Relaxed surfaces of Hf2AlC (P63/mmc)

Miller indices refer to the conventional cell with roughly a = 3.3 Å, c = 14.3 Å. A slab's termination, or an adsorbate's site, needn't be the most stable one. Unless it was free, the lattice is the bulk crystal's, which may come from another functional.

A (0001) slab (2 Al, 2 C and 4 Hf atoms), relaxed in RPBE with the first 3 atoms held:
8
Lattice="3.2963 0 0 -1.6482 2.8547 0 0 0 27.1201" pbc="T T F"
Al 0 1.903 12.377
Hf 1.648 0.952 14.743
C 0 0 15.999
Hf 0 1.903 7.488
C 0 0 8.75
Hf 1.648 0.952 10.014
Hf 0 1.903 17.279
Al 1.648 0.952 19.577

A (0001) slab with CO added as an adsorbate (6 Al, 7 C, 12 Hf and 1 O atoms), relaxed in RPBE with the first 15 atoms held:
26
Lattice="0 5.7094 0 -4.9445 2.8547 0 0 0 27.1201" pbc="T T F"
Al -1.648 0.952 6.293
Al -3.296 3.806 6.293
Al 0 3.806 6.293
Hf -3.296 1.903 8.592
Hf 0 1.903 8.592
Hf -1.648 4.758 8.592
C 0 0 9.871
C -1.648 2.855 9.871
C -3.296 5.709 9.871
Hf -1.648 0.952 11.127
Hf -3.296 3.806 11.127
Hf 0 3.806 11.127
Al -3.296 1.903 13.493
Al 0 1.903 13.493
Al -1.648 4.758 13.493
Hf -1.639 0.957 15.792
Hf -3.296 3.808 15.865
Hf -4.943 6.661 15.865
C -0.014 0.01 17.081
C -1.647 2.838 17.081
C -3.255 5.733 17.078
Hf -3.25 1.884 18.398
Hf -0.071 1.862 18.428
Hf -1.642 4.808 18.398
C -1.56 1.003 19.674
O -2.689 6.06 20.027

A (0001) slab with CO added as an adsorbate (6 Al, 7 C, 12 Hf and 1 O atoms), relaxed in RPBE with the first 15 atoms held:
26
Lattice="0 5.7094 0 -4.9445 2.8547 0 0 0 27.1201" pbc="T T F"
Al -1.648 0.952 6.293
Al -3.296 3.806 6.293
Al 0 3.806 6.293
Hf -3.296 1.903 8.592
Hf 0 1.903 8.592
Hf -1.648 4.758 8.592
C 0 0 9.871
C -1.648 2.855 9.871
C -3.296 5.709 9.871
Hf -1.648 0.952 11.127
Hf -3.296 3.806 11.127
Hf 0 3.806 11.127
Al -3.296 1.903 13.493
Al 0 1.903 13.493
Al -1.648 4.758 13.493
Hf -3.285 3.804 15.837
Hf -4.937 6.652 15.837
Hf -1.664 0.961 15.855
C -0.019 0.011 17.014
C -1.641 2.852 17.135
C -3.291 5.704 17.135
Hf -3.367 1.944 18.414
Hf -4.941 4.724 18.36
Hf -1.617 4.772 18.36
C -4.83 2.788 19.72
O -1.045 0.603 19.944
